Relaxed point defects in Fe2TaAl (Fm-3m)

Each is one defect in a periodic cell, named by the atoms that it adds and removes. Nearby atoms may have rearranged, and its site needn't be the most stable one. Unless it was free, the lattice is the bulk crystal's, which may come from another functional.

One interstitial C atom (Al16CFe32Ta16, net moment 2 μB), relaxed in r2SCAN with the lattice free:
65
Lattice="5.9151 5.8725 -5.8724 5.9149 5.8863 5.8861 5.9151 -5.8727 5.8723" pbc="T T T"
Fe 4.456 4.42 -1.473
Fe 7.386 4.419 -1.474
Fe 10.33 4.402 -1.462
Fe 7.395 7.345 -1.466
Ta 5.92 2.936 -0.003
Al 8.841 2.949 0.01
Al 2.998 2.95 0.011
Ta 11.834 2.97 0.031
Al 5.919 5.88 -0.002
Ta 8.873 5.883 -0.002
Al 8.875 8.81 0.001
Al 11.836 11.724 0.04
Fe 1.502 1.479 1.461
Fe 4.456 1.467 1.481
Fe 7.386 1.466 1.479
Fe 10.33 1.477 1.462
Fe 4.432 4.404 1.465
Fe 7.404 4.404 1.465
Fe 10.348 4.413 1.473
Fe 7.418 7.338 1.478
Fe 10.371 7.351 1.457
Al 2.96 0.008 2.937
Ta 5.922 -0.002 2.949
Al 8.875 0.004 2.94
Ta 11.837 0.016 2.931
Ta 2.957 2.934 2.94
Al 5.92 2.937 2.94
Ta 8.873 2.938 2.944
Al 11.835 2.937 2.941
Ta 5.92 5.847 2.907
Al 8.914 5.866 2.927
Ta 11.835 5.881 2.941
Al 14.756 5.868 2.928
Ta 8.932 8.835 2.929
Al 11.834 8.827 2.937
Ta 14.736 8.836 2.928
Fe 7.417 -1.473 4.412
Fe 4.442 1.473 4.405
Fe 7.395 1.474 4.405
Fe 10.357 1.473 4.405
Fe 7.418 4.418 4.399
Fe 10.371 4.397 4.411
Fe 13.301 4.399 4.412
Fe 16.245 4.416 4.4
Fe 7.659 7.35 4.41
Fe 10.397 7.352 4.412
Fe 13.275 7.352 4.412
Fe 16.025 7.352 4.412
Al 5.92 0.008 5.87
Ta 8.872 0.007 5.867
Ta 5.922 2.947 5.862
Al 8.875 2.941 5.871
Ta 11.837 2.929 5.88
Ta 8.932 5.868 5.896
Al 11.834 5.877 5.887
Ta 14.736 5.868 5.896
Fe 7.404 -1.459 7.346
Fe 7.386 1.48 7.332
Fe 10.33 1.468 7.349
Fe 7.392 4.43 7.334
Fe 16.278 4.432 7.332
Fe 10.363 4.4 7.365
Fe 13.307 4.401 7.363
Al 11.836 2.98 8.784
C 11.851 1.479 10.284
